Relaxed structures from a DFT study of the reaction Si4H10(g) → Si2H5* + Si2H5* (dissociative adsorption) at two neighbouring rebonded atoms at a step's foot (bare Si and bare Si) on otherwise H-covered Si(001)-2×1 with rebonded SB steps

They can include metastable forms and reference structures, such as a clean host or a free molecule. Learned potentials proposed many of the starting structures, and made any amorphous part.

A slab (H100Si208), relaxed in r2SCAN+rVV10 with the first 128 atoms held:
308
Lattice="15.3748 0 0 0 30.7495 0 0 0 25" pbc="T T F"
H 1.922 0.789 6
H 5.766 0.789 6
H 9.609 0.789 6
H 13.453 0.789 6
H 1.922 3.055 6
H 5.766 3.055 6
H 9.609 3.055 6
H 13.453 3.055 6
H 1.922 4.633 6
H 5.766 4.633 6
H 9.609 4.633 6
H 13.453 4.633 6
H 1.922 6.899 6
H 5.766 6.899 6
H 9.609 6.899 6
H 13.453 6.899 6
H 1.922 8.476 6
H 5.766 8.476 6
H 9.609 8.476 6
H 13.453 8.476 6
H 1.922 10.742 6
H 5.766 10.742 6
H 9.609 10.742 6
H 13.453 10.742 6
H 1.922 12.32 6
H 5.766 12.32 6
H 9.609 12.32 6
H 13.453 12.32 6
H 1.922 14.586 6
H 5.766 14.586 6
H 9.609 14.586 6
H 13.453 14.586 6
H 1.922 16.164 6
H 5.766 16.164 6
H 9.609 16.164 6
H 13.453 16.164 6
H 1.922 18.43 6
H 5.766 18.43 6
H 9.609 18.43 6
H 13.453 18.43 6
H 1.922 20.007 6
H 5.766 20.007 6
H 9.609 20.007 6
H 13.453 20.007 6
H 1.922 22.273 6
H 5.766 22.273 6
H 9.609 22.273 6
H 13.453 22.273 6
H 1.922 23.851 6
H 5.766 23.851 6
H 9.609 23.851 6
H 13.453 23.851 6
H 1.922 26.117 6
H 5.766 26.117 6
H 9.609 26.117 6
H 13.453 26.117 6
H 1.922 27.695 6
H 5.766 27.695 6
H 9.609 27.695 6
H 13.453 27.695 6
H 1.922 29.961 6
H 5.766 29.961 6
H 9.609 29.961 6
H 13.453 29.961 6
Si 1.922 1.922 6.968
Si 5.766 1.922 6.968
Si 9.609 1.922 6.968
Si 13.453 1.922 6.968
Si 1.922 5.766 6.968
Si 5.766 5.766 6.968
Si 9.609 5.766 6.968
Si 13.453 5.766 6.968
Si 1.922 9.609 6.968
Si 5.766 9.609 6.968
Si 9.609 9.609 6.968
Si 13.453 9.609 6.968
Si 1.922 13.453 6.968
Si 5.766 13.453 6.968
Si 9.609 13.453 6.968
Si 13.453 13.453 6.968
Si 1.922 17.297 6.968
Si 5.766 17.297 6.968
Si 9.609 17.297 6.968
Si 13.453 17.297 6.968
Si 1.922 21.14 6.968
Si 5.766 21.14 6.968
Si 9.609 21.14 6.968
Si 13.453 21.14 6.968
Si 1.922 24.984 6.968
Si 5.766 24.984 6.968
Si 9.609 24.984 6.968
Si 13.453 24.984 6.968
Si 1.922 28.828 6.968
Si 5.766 28.828 6.968
Si 9.609 28.828 6.968
Si 13.453 28.828 6.968
Si 0 1.922 8.327
Si 3.844 1.922 8.327
Si 7.687 1.922 8.327
Si 11.531 1.922 8.327
Si 0 5.766 8.327
Si 3.844 5.766 8.327
Si 7.687 5.766 8.327
Si 11.531 5.766 8.327
Si 0 9.609 8.327
Si 3.844 9.609 8.327
Si 7.687 9.609 8.327
Si 11.531 9.609 8.327
Si 0 13.453 8.327
Si 3.844 13.453 8.327
Si 7.687 13.453 8.327
Si 11.531 13.453 8.327
Si 0 17.297 8.327
Si 3.844 17.297 8.327
Si 7.687 17.297 8.327
Si 11.531 17.297 8.327
Si 0 21.14 8.327
Si 3.844 21.14 8.327
Si 7.687 21.14 8.327
Si 11.531 21.14 8.327
Si 0 24.984 8.327
Si 3.844 24.984 8.327
Si 7.687 24.984 8.327
Si 11.531 24.984 8.327
Si 0 28.828 8.327
Si 3.844 28.828 8.327
Si 7.687 28.828 8.327
Si 11.531 28.828 8.327
Si 0 3.844 9.63
Si 3.847 3.843 9.628
Si 7.688 3.843 9.629
Si 11.534 3.844 9.631
Si 3.861 11.526 9.616
Si 7.665 11.526 9.614
Si 11.55 11.526 9.619
Si 15.352 11.525 9.618
Si 3.863 26.91 9.616
Si 7.668 26.911 9.616
Si 11.551 26.91 9.616
Si 15.355 26.91 9.616
Si 3.869 15.381 9.669
Si 7.658 15.382 9.665
Si 11.556 15.381 9.668
Si 15.353 15.382 9.665
Si 3.877 19.218 9.711
Si 7.655 19.218 9.711
Si 11.564 19.219 9.711
Si 15.342 19.218 9.711
Si 3.869 23.056 9.669
Si 7.663 23.057 9.669
Si 11.556 23.057 9.669
Si 15.35 23.056 9.669
Si 3.846 7.718 9.794
Si 7.687 7.719 9.796
Si 11.535 7.719 9.799
Si 15.369 7.72 9.799
Si -0.001 30.718 9.793
Si 3.847 30.718 9.793
Si 7.685 30.718 9.793
Si 11.533 30.718 9.793
Si 1.926 3.839 10.938
Si 5.767 3.843 10.945
Si 9.609 3.842 10.941
Si 13.456 3.846 10.949
Si 1.92 11.496 10.87
Si 9.606 11.496 10.869
Si 9.603 15.389 10.944
Si 1.922 26.939 10.869
Si 9.609 26.939 10.869
Si 5.764 11.581 10.957
Si 13.45 11.576 10.966
Si 1.923 15.381 10.953
Si 1.922 19.218 11.006
Si 9.609 19.22 11.006
Si 1.922 23.055 10.953
Si 9.609 23.056 10.953
Si 5.766 26.857 10.958
Si 13.453 26.856 10.957
Si 5.765 15.428 11.074
Si 13.458 15.435 11.065
Si 5.766 23.009 11.073
Si 13.453 23.009 11.073
Si 1.921 7.757 11.234
Si 5.766 7.778 11.245
Si 9.611 7.761 11.238
Si 5.766 19.218 11.174
Si 13.453 19.22 11.174
Si 1.924 30.675 11.231
Si 5.766 30.658 11.245
Si 9.608 30.676 11.232
Si 13.454 30.656 11.242
Si 13.451 7.779 11.261
Si 9.594 13.403 12.145
Si 1.922 13.394 12.161
Si 1.922 25.042 12.161
Si 9.609 25.043 12.161
Si 5.765 13.47 12.34
Si 13.464 13.479 12.327
Si 1.922 17.269 12.304
Si 9.608 17.271 12.304
Si 1.922 21.167 12.304
Si 9.609 21.169 12.304
Si 5.766 24.966 12.338
Si 13.453 24.966 12.338
Si 1.927 2.004 12.423
Si 5.767 2.002 12.426
Si 9.608 2.006 12.424
Si 13.456 1.998 12.422
Si 1.928 5.673 12.419
Si 5.768 5.684 12.428
Si 9.609 5.676 12.425
Si 13.459 5.682 12.444
Si 1.921 9.848 12.528
Si 9.609 9.854 12.535
Si 1.922 28.586 12.525
Si 9.609 28.587 12.525
Si 5.764 9.88 12.557
Si 13.448 9.885 12.585
Si 5.766 17.273 12.556
Si 13.454 17.274 12.555
Si 5.766 21.165 12.556
Si 13.453 21.165 12.556
Si 5.766 28.557 12.559
Si 13.453 28.557 12.559
Si 11.466 13.162 13.523
Si 0.004 2.625 13.635
Si 3.847 2.636 13.64
Si 7.688 2.637 13.641
Si 11.533 2.625 13.635
Si 0.016 5.032 13.637
Si 3.846 5.047 13.639
Si 7.689 5.048 13.643
Si 11.527 5.032 13.634
Si 0.064 13.138 13.569
Si 3.78 13.134 13.567
Si 7.749 13.134 13.569
Si 0.063 25.303 13.567
Si 3.782 25.303 13.567
Si 7.75 25.303 13.567
Si 11.469 25.303 13.567
Si 0.028 10.642 13.743
Si 3.82 10.636 13.737
Si 7.706 10.635 13.739
Si 0.024 27.802 13.736
Si 3.82 27.801 13.736
Si 7.711 27.802 13.736
Si 11.508 27.802 13.736
Si 11.499 10.674 13.752
Si 0.116 17.181 13.804
Si 3.728 17.181 13.804
Si 7.803 17.18 13.805
Si 11.416 17.183 13.803
Si 0.116 21.256 13.804
Si 3.728 21.256 13.804
Si 7.803 21.256 13.804
Si 11.416 21.257 13.804
H 13.589 7.539 14.94
Si 0.711 15.069 14.903
Si 3.132 15.068 14.902
Si 8.403 15.067 14.901
Si 10.823 15.066 14.891
Si 0.712 23.369 14.901
Si 3.132 23.369 14.901
Si 8.399 23.37 14.901
Si 10.82 23.37 14.901
H 0.006 2.101 15.034
H 3.844 2.11 15.037
H 7.69 2.11 15.038
H 11.531 2.103 15.035
H 0.062 5.538 15.04
H 11.495 5.536 15.038
H 3.839 5.574 15.037
H 7.692 5.575 15.04
Si 0.715 19.219 14.981
Si 3.129 19.219 14.981
Si 8.402 19.219 14.98
Si 10.817 19.22 14.98
H 3.805 10.143 15.147
H 7.709 10.14 15.148
H 0.04 28.293 15.145
H 3.804 28.293 15.146
H 7.727 28.293 15.146
H 11.492 28.294 15.145
H 0.047 10.156 15.155
Si 11.308 10.478 16.078
H 13.543 12.751 16.095
H 10.179 7.528 16.294
H 11.316 15.046 16.302
H 0.224 15.065 16.315
H 3.618 15.068 16.315
H 7.922 15.066 16.315
H 0.228 23.369 16.314
H 3.617 23.369 16.314
H 7.915 23.37 16.314
H 11.304 23.37 16.314
Si 13.359 7.374 16.403
H 10.021 11.177 16.381
H 0.221 19.219 16.391
H 3.623 19.219 16.391
H 7.91 19.219 16.391
H 11.311 19.219 16.39
H 13.447 5.934 16.748
Si 11.282 8.305 16.924
H 14.435 8.107 17.12
Si 13.017 11.751 17.066
H 14.146 10.888 17.498
H 12.495 12.479 18.252
H 11.07 8.311 18.398

A slab (H100Si208), relaxed in r2SCAN+rVV10 with the first 128 atoms held:
308
Lattice="15.3748 0 0 0 30.7495 0 0 0 25" pbc="T T F"
H 1.922 0.789 6
H 5.766 0.789 6
H 9.609 0.789 6
H 13.453 0.789 6
H 1.922 3.055 6
H 5.766 3.055 6
H 9.609 3.055 6
H 13.453 3.055 6
H 1.922 4.633 6
H 5.766 4.633 6
H 9.609 4.633 6
H 13.453 4.633 6
H 1.922 6.899 6
H 5.766 6.899 6
H 9.609 6.899 6
H 13.453 6.899 6
H 1.922 8.476 6
H 5.766 8.476 6
H 9.609 8.476 6
H 13.453 8.476 6
H 1.922 10.742 6
H 5.766 10.742 6
H 9.609 10.742 6
H 13.453 10.742 6
H 1.922 12.32 6
H 5.766 12.32 6
H 9.609 12.32 6
H 13.453 12.32 6
H 1.922 14.586 6
H 5.766 14.586 6
H 9.609 14.586 6
H 13.453 14.586 6
H 1.922 16.164 6
H 5.766 16.164 6
H 9.609 16.164 6
H 13.453 16.164 6
H 1.922 18.43 6
H 5.766 18.43 6
H 9.609 18.43 6
H 13.453 18.43 6
H 1.922 20.007 6
H 5.766 20.007 6
H 9.609 20.007 6
H 13.453 20.007 6
H 1.922 22.273 6
H 5.766 22.273 6
H 9.609 22.273 6
H 13.453 22.273 6
H 1.922 23.851 6
H 5.766 23.851 6
H 9.609 23.851 6
H 13.453 23.851 6
H 1.922 26.117 6
H 5.766 26.117 6
H 9.609 26.117 6
H 13.453 26.117 6
H 1.922 27.695 6
H 5.766 27.695 6
H 9.609 27.695 6
H 13.453 27.695 6
H 1.922 29.961 6
H 5.766 29.961 6
H 9.609 29.961 6
H 13.453 29.961 6
Si 1.922 1.922 6.968
Si 5.766 1.922 6.968
Si 9.609 1.922 6.968
Si 13.453 1.922 6.968
Si 1.922 5.766 6.968
Si 5.766 5.766 6.968
Si 9.609 5.766 6.968
Si 13.453 5.766 6.968
Si 1.922 9.609 6.968
Si 5.766 9.609 6.968
Si 9.609 9.609 6.968
Si 13.453 9.609 6.968
Si 1.922 13.453 6.968
Si 5.766 13.453 6.968
Si 9.609 13.453 6.968
Si 13.453 13.453 6.968
Si 1.922 17.297 6.968
Si 5.766 17.297 6.968
Si 9.609 17.297 6.968
Si 13.453 17.297 6.968
Si 1.922 21.14 6.968
Si 5.766 21.14 6.968
Si 9.609 21.14 6.968
Si 13.453 21.14 6.968
Si 1.922 24.984 6.968
Si 5.766 24.984 6.968
Si 9.609 24.984 6.968
Si 13.453 24.984 6.968
Si 1.922 28.828 6.968
Si 5.766 28.828 6.968
Si 9.609 28.828 6.968
Si 13.453 28.828 6.968
Si 0 1.922 8.327
Si 3.844 1.922 8.327
Si 7.687 1.922 8.327
Si 11.531 1.922 8.327
Si 0 5.766 8.327
Si 3.844 5.766 8.327
Si 7.687 5.766 8.327
Si 11.531 5.766 8.327
Si 0 9.609 8.327
Si 3.844 9.609 8.327
Si 7.687 9.609 8.327
Si 11.531 9.609 8.327
Si 0 13.453 8.327
Si 3.844 13.453 8.327
Si 7.687 13.453 8.327
Si 11.531 13.453 8.327
Si 0 17.297 8.327
Si 3.844 17.297 8.327
Si 7.687 17.297 8.327
Si 11.531 17.297 8.327
Si 0 21.14 8.327
Si 3.844 21.14 8.327
Si 7.687 21.14 8.327
Si 11.531 21.14 8.327
Si 0 24.984 8.327
Si 3.844 24.984 8.327
Si 7.687 24.984 8.327
Si 11.531 24.984 8.327
Si 0 28.828 8.327
Si 3.844 28.828 8.327
Si 7.687 28.828 8.327
Si 11.531 28.828 8.327
Si 0.002 3.844 9.63
Si 3.845 3.844 9.63
Si 7.686 3.844 9.63
Si 11.529 3.844 9.63
Si 3.874 11.526 9.62
Si 7.653 11.528 9.612
Si 11.546 11.529 9.611
Si 15.36 11.522 9.621
Si 3.863 26.911 9.615
Si 7.668 26.911 9.615
Si 11.551 26.911 9.616
Si 15.355 26.911 9.616
Si 3.873 15.38 9.669
Si 7.658 15.382 9.668
Si 11.554 15.381 9.667
Si 15.355 15.381 9.668
Si 3.877 19.218 9.71
Si 7.654 19.219 9.71
Si 11.563 19.218 9.711
Si 15.342 19.218 9.711
Si 3.868 23.056 9.668
Si 7.662 23.057 9.668
Si 11.556 23.056 9.669
Si 15.35 23.056 9.669
Si 0.005 7.717 9.793
Si 3.856 7.72 9.801
Si 7.676 7.714 9.791
Si 11.528 7.716 9.79
Si 3.845 30.719 9.794
Si 7.685 30.719 9.794
Si 11.533 30.719 9.794
Si 15.373 30.719 9.795
Si 1.924 3.844 10.945
Si 5.766 3.848 10.947
Si 9.608 3.845 10.946
Si 13.453 3.84 10.942
Si 1.929 11.495 10.871
Si 9.601 11.515 10.853
Si 9.606 15.391 10.948
Si 1.922 26.939 10.869
Si 9.609 26.94 10.869
Si 5.771 11.563 10.979
Si 13.443 11.581 10.963
Si 1.926 15.378 10.954
Si 1.923 19.217 11.006
Si 9.608 19.221 11.006
Si 1.922 23.055 10.953
Si 9.609 23.057 10.953
Si 5.765 26.857 10.958
Si 13.453 26.857 10.958
Si 5.767 15.417 11.079
Si 13.455 15.435 11.066
Si 5.765 23.008 11.073
Si 13.453 23.009 11.073
Si 1.927 7.759 11.236
Si 9.603 7.756 11.217
Si 13.452 7.76 11.233
Si 5.765 19.217 11.173
Si 13.453 19.219 11.174
Si 1.922 30.679 11.234
Si 5.764 30.658 11.243
Si 9.61 30.678 11.233
Si 13.453 30.658 11.245
Si 5.771 7.801 11.265
Si 1.934 13.391 12.164
Si 9.578 13.407 12.153
Si 1.922 25.043 12.161
Si 9.609 25.044 12.161
Si 5.785 13.46 12.348
Si 13.466 13.479 12.335
Si 1.924 17.268 12.304
Si 9.604 17.273 12.304
Si 1.922 21.167 12.304
Si 9.608 21.17 12.304
Si 5.765 24.966 12.338
Si 13.453 24.966 12.338
Si 1.923 2.01 12.429
Si 5.763 2.002 12.423
Si 9.61 2.008 12.426
Si 13.453 2.002 12.427
Si 1.925 5.678 12.43
Si 5.765 5.693 12.427
Si 9.604 5.682 12.431
Si 13.454 5.677 12.427
Si 1.94 9.848 12.53
Si 9.48 9.847 12.48
Si 1.922 28.588 12.525
Si 9.609 28.588 12.525
Si 13.479 9.849 12.565
Si 5.848 9.891 12.605
Si 5.766 17.269 12.552
Si 13.454 17.273 12.558
Si 5.765 21.164 12.554
Si 13.453 21.165 12.556
Si 5.765 28.557 12.559
Si 13.453 28.557 12.56
Si 11.44 10.705 13.471
Si 11.46 13.194 13.531
Si -0.001 2.637 13.642
Si 3.846 2.639 13.643
Si 7.684 2.628 13.638
Si 11.532 2.638 13.641
Si 0.001 5.048 13.642
Si 7.681 5.036 13.638
Si 11.53 5.049 13.64
Si 3.849 5.051 13.645
Si 0.071 13.14 13.57
Si 3.794 13.123 13.57
Si 7.756 13.077 13.591
Si 0.062 25.303 13.567
Si 3.781 25.303 13.567
Si 7.749 25.303 13.567
Si 11.468 25.303 13.567
Si 0.04 10.645 13.744
Si 3.853 10.619 13.739
Si 0.024 27.801 13.736
Si 3.82 27.801 13.736
Si 7.711 27.802 13.736
Si 11.507 27.802 13.736
Si 0.118 17.181 13.804
Si 3.731 17.178 13.803
Si 7.799 17.177 13.805
Si 11.413 17.187 13.801
Si 0.116 21.256 13.804
Si 3.729 21.255 13.803
Si 7.802 21.256 13.804
Si 11.415 21.258 13.803
Si 7.747 10.541 13.99
H 9.389 7.694 14.544
Si 8.374 15.049 14.884
Si 0.72 15.072 14.904
Si 3.141 15.061 14.898
Si 10.792 15.085 14.908
Si 0.712 23.369 14.9
Si 3.133 23.369 14.9
Si 8.398 23.37 14.9
Si 10.818 23.37 14.901
H -0.001 2.111 15.04
H 3.846 2.111 15.04
H 7.686 2.105 15.037
H 11.531 2.115 15.04
H 7.679 5.538 15.048
H 3.846 5.575 15.044
H 11.539 5.576 15.038
H 15.371 5.575 15.04
Si 0.716 19.219 14.981
Si 3.131 19.217 14.979
Si 8.398 19.217 14.979
Si 10.812 19.222 14.981
H 11.258 10.182 15.084
H 0.04 28.293 15.146
H 3.804 28.293 15.146
H 7.727 28.294 15.146
H 11.491 28.293 15.146
H 5.995 8.066 15.213
H 0.035 10.148 15.152
H 3.795 10.148 15.155
Si 9.101 8.031 15.967
H 0.232 15.068 16.316
H 3.619 15.07 16.314
H 7.909 15.071 16.305
H 11.3 15.058 16.313
H 0.228 23.369 16.314
H 3.616 23.369 16.313
H 7.914 23.37 16.314
H 11.303 23.37 16.314
Si 6.825 8.325 16.417
Si 10.415 9.901 16.425
H 0.223 19.218 16.391
H 3.623 19.218 16.39
H 7.907 19.221 16.39
H 11.308 19.22 16.391
H 9.745 11.195 16.701
H 9.676 6.904 16.766
H 6.547 9.665 16.987
H 13.085 8.425 17.162
H 6.451 7.298 17.435
Si 12.342 9.583 17.718
H 13.197 10.795 17.663
H 11.966 9.3 19.126

A slab (H100Si208), relaxed in r2SCAN+rVV10 with the first 128 atoms held:
308
Lattice="15.3748 0 0 0 30.7495 0 0 0 25" pbc="T T F"
H 1.922 0.789 6
H 5.766 0.789 6
H 9.609 0.789 6
H 13.453 0.789 6
H 1.922 3.055 6
H 5.766 3.055 6
H 9.609 3.055 6
H 13.453 3.055 6
H 1.922 4.633 6
H 5.766 4.633 6
H 9.609 4.633 6
H 13.453 4.633 6
H 1.922 6.899 6
H 5.766 6.899 6
H 9.609 6.899 6
H 13.453 6.899 6
H 1.922 8.476 6
H 5.766 8.476 6
H 9.609 8.476 6
H 13.453 8.476 6
H 1.922 10.742 6
H 5.766 10.742 6
H 9.609 10.742 6
H 13.453 10.742 6
H 1.922 12.32 6
H 5.766 12.32 6
H 9.609 12.32 6
H 13.453 12.32 6
H 1.922 14.586 6
H 5.766 14.586 6
H 9.609 14.586 6
H 13.453 14.586 6
H 1.922 16.164 6
H 5.766 16.164 6
H 9.609 16.164 6
H 13.453 16.164 6
H 1.922 18.43 6
H 5.766 18.43 6
H 9.609 18.43 6
H 13.453 18.43 6
H 1.922 20.007 6
H 5.766 20.007 6
H 9.609 20.007 6
H 13.453 20.007 6
H 1.922 22.273 6
H 5.766 22.273 6
H 9.609 22.273 6
H 13.453 22.273 6
H 1.922 23.851 6
H 5.766 23.851 6
H 9.609 23.851 6
H 13.453 23.851 6
H 1.922 26.117 6
H 5.766 26.117 6
H 9.609 26.117 6
H 13.453 26.117 6
H 1.922 27.695 6
H 5.766 27.695 6
H 9.609 27.695 6
H 13.453 27.695 6
H 1.922 29.961 6
H 5.766 29.961 6
H 9.609 29.961 6
H 13.453 29.961 6
Si 1.922 1.922 6.968
Si 5.766 1.922 6.968
Si 9.609 1.922 6.968
Si 13.453 1.922 6.968
Si 1.922 5.766 6.968
Si 5.766 5.766 6.968
Si 9.609 5.766 6.968
Si 13.453 5.766 6.968
Si 1.922 9.609 6.968
Si 5.766 9.609 6.968
Si 9.609 9.609 6.968
Si 13.453 9.609 6.968
Si 1.922 13.453 6.968
Si 5.766 13.453 6.968
Si 9.609 13.453 6.968
Si 13.453 13.453 6.968
Si 1.922 17.297 6.968
Si 5.766 17.297 6.968
Si 9.609 17.297 6.968
Si 13.453 17.297 6.968
Si 1.922 21.14 6.968
Si 5.766 21.14 6.968
Si 9.609 21.14 6.968
Si 13.453 21.14 6.968
Si 1.922 24.984 6.968
Si 5.766 24.984 6.968
Si 9.609 24.984 6.968
Si 13.453 24.984 6.968
Si 1.922 28.828 6.968
Si 5.766 28.828 6.968
Si 9.609 28.828 6.968
Si 13.453 28.828 6.968
Si 0 1.922 8.327
Si 3.844 1.922 8.327
Si 7.687 1.922 8.327
Si 11.531 1.922 8.327
Si 0 5.766 8.327
Si 3.844 5.766 8.327
Si 7.687 5.766 8.327
Si 11.531 5.766 8.327
Si 0 9.609 8.327
Si 3.844 9.609 8.327
Si 7.687 9.609 8.327
Si 11.531 9.609 8.327
Si 0 13.453 8.327
Si 3.844 13.453 8.327
Si 7.687 13.453 8.327
Si 11.531 13.453 8.327
Si 0 17.297 8.327
Si 3.844 17.297 8.327
Si 7.687 17.297 8.327
Si 11.531 17.297 8.327
Si 0 21.14 8.327
Si 3.844 21.14 8.327
Si 7.687 21.14 8.327
Si 11.531 21.14 8.327
Si 0 24.984 8.327
Si 3.844 24.984 8.327
Si 7.687 24.984 8.327
Si 11.531 24.984 8.327
Si 0 28.828 8.327
Si 3.844 28.828 8.327
Si 7.687 28.828 8.327
Si 11.531 28.828 8.327
Si 0 3.844 9.629
Si 3.844 3.844 9.631
Si 7.69 3.844 9.631
Si 11.534 3.844 9.629
Si 3.851 11.525 9.616
Si 7.675 11.528 9.612
Si 11.563 11.527 9.615
Si 15.341 11.526 9.621
Si 3.863 26.91 9.616
Si 7.668 26.91 9.616
Si 11.551 26.91 9.615
Si 15.355 26.91 9.615
Si 3.864 15.381 9.668
Si 7.665 15.38 9.667
Si 11.561 15.382 9.668
Si 15.345 15.38 9.669
Si 3.876 19.218 9.711
Si 7.655 19.218 9.711
Si 11.565 19.218 9.71
Si 15.341 19.218 9.71
Si 3.869 23.056 9.669
Si 7.663 23.056 9.669
Si 11.556 23.056 9.668
Si 15.35 23.056 9.668
Si 3.837 7.716 9.791
Si 7.695 7.717 9.792
Si 11.544 7.715 9.793
Si 15.362 7.721 9.802
Si -0.001 30.718 9.793
Si 3.846 30.719 9.794
Si 7.686 30.718 9.794
Si 11.534 30.718 9.793
Si 1.922 3.844 10.945
Si 5.767 3.842 10.945
Si 9.613 3.845 10.944
Si 13.454 3.846 10.946
Si 1.911 11.495 10.872
Si 9.616 11.505 10.865
Si 5.767 11.59 10.946
Si 9.613 15.385 10.949
Si 1.922 26.939 10.869
Si 9.609 26.939 10.869
Si 13.446 11.561 10.982
Si 1.917 15.379 10.953
Si 1.921 19.217 11.006
Si 9.61 19.219 11.006
Si 1.922 23.055 10.953
Si 9.61 23.056 10.953
Si 5.766 26.857 10.958
Si 13.453 26.856 10.958
Si 5.764 15.437 11.066
Si 13.452 15.415 11.08
Si 5.766 23.009 11.073
Si 13.453 23.008 11.073
Si 1.918 7.759 11.236
Si 5.765 7.757 11.226
Si 9.62 7.762 11.227
Si 5.766 19.219 11.174
Si 13.453 19.216 11.174
Si 1.922 30.678 11.234
Si 5.766 30.657 11.244
Si 9.61 30.676 11.232
Si 13.455 30.657 11.243
Si 13.447 7.807 11.268
Si 1.907 13.392 12.163
Si 9.646 13.403 12.157
Si 1.922 25.043 12.161
Si 9.61 25.043 12.161
Si 5.752 13.48 12.331
Si 13.43 13.459 12.349
Si 1.919 17.268 12.304
Si 9.615 17.27 12.304
Si 1.921 21.167 12.304
Si 9.61 21.168 12.304
Si 5.766 24.966 12.338
Si 13.453 24.966 12.337
Si 1.921 2.009 12.428
Si 5.767 2.001 12.427
Si 9.612 2.006 12.423
Si 13.456 2.001 12.422
Si 1.92 5.678 12.43
Si 5.767 5.679 12.434
Si 9.62 5.683 12.427
Si 13.454 5.693 12.422
Si 1.902 9.848 12.531
Si 9.774 9.845 12.512
Si 5.73 9.852 12.534
Si 1.922 28.587 12.525
Si 9.61 28.587 12.525
Si 13.357 9.896 12.613
Si 5.765 17.273 12.558
Si 13.451 17.268 12.552
Si 5.766 21.165 12.557
Si 13.453 21.163 12.554
Si 5.766 28.557 12.56
Si 13.453 28.557 12.559
Si 7.763 10.706 13.417
Si 7.758 13.194 13.529
Si 3.846 2.634 13.641
Si 7.69 2.634 13.638
Si 11.535 2.628 13.636
Si 15.373 2.638 13.641
Si 3.843 5.044 13.643
Si 7.698 5.044 13.635
Si 11.541 5.036 13.636
Si 15.37 5.05 13.641
Si 0.047 13.123 13.568
Si 3.773 13.145 13.565
Si 11.465 13.066 13.599
Si 0.062 25.302 13.567
Si 3.781 25.303 13.567
Si 7.75 25.303 13.567
Si 11.469 25.303 13.567
Si 15.36 10.618 13.737
Si 3.807 10.653 13.731
Si 0.024 27.801 13.736
Si 3.82 27.801 13.736
Si 7.712 27.801 13.736
Si 11.508 27.801 13.736
Si 0.112 17.178 13.803
Si 3.725 17.182 13.803
Si 7.806 17.185 13.801
Si 11.419 17.175 13.806
Si 0.115 21.255 13.803
Si 3.728 21.256 13.804
Si 7.804 21.257 13.803
Si 11.417 21.255 13.804
Si 11.492 10.529 14.07
H 8.042 10.007 14.941
Si 10.848 15.045 14.882
Si 0.701 15.061 14.897
Si 3.122 15.073 14.903
Si 8.429 15.084 14.909
Si 0.711 23.369 14.9
Si 3.132 23.369 14.9
Si 8.4 23.37 14.901
Si 10.821 23.369 14.9
H -0.001 2.111 15.039
H 3.846 2.11 15.041
H 7.691 2.114 15.038
H 11.532 2.106 15.035
H 11.543 5.533 15.045
H 3.842 5.565 15.045
H 7.706 5.561 15.037
H 15.373 5.574 15.04
Si 0.712 19.217 14.979
Si 3.127 19.219 14.981
Si 8.406 19.221 14.981
Si 10.821 19.216 14.979
H 5.647 7.813 15.051
H 9.855 7.781 15.105
H 3.83 10.155 15.142
H 0.04 28.293 15.146
H 3.804 28.293 15.146
H 7.727 28.293 15.146
H 11.492 28.293 15.145
H 0.04 10.146 15.153
H 0.225 15.069 16.313
H 3.612 15.068 16.315
H 7.918 15.054 16.313
H 11.307 15.072 16.306
H 0.227 23.369 16.313
H 3.616 23.369 16.314
H 7.916 23.369 16.314
H 11.304 23.37 16.314
H 11.927 7.968 16.395
Si 6.079 8.137 16.434
Si 7.47 10.03 16.408
H 0.221 19.219 16.39
H 3.621 19.218 16.39
H 7.91 19.219 16.391
H 11.311 19.22 16.39
Si 10.45 7.917 16.462
H 6.73 11.315 16.498
H 6.846 7.004 17.006
H 10.03 6.725 17.254
H 4.9 8.427 17.285
H 10.286 11.064 17.425
Si 9.521 9.798 17.511
H 9.193 9.516 18.939
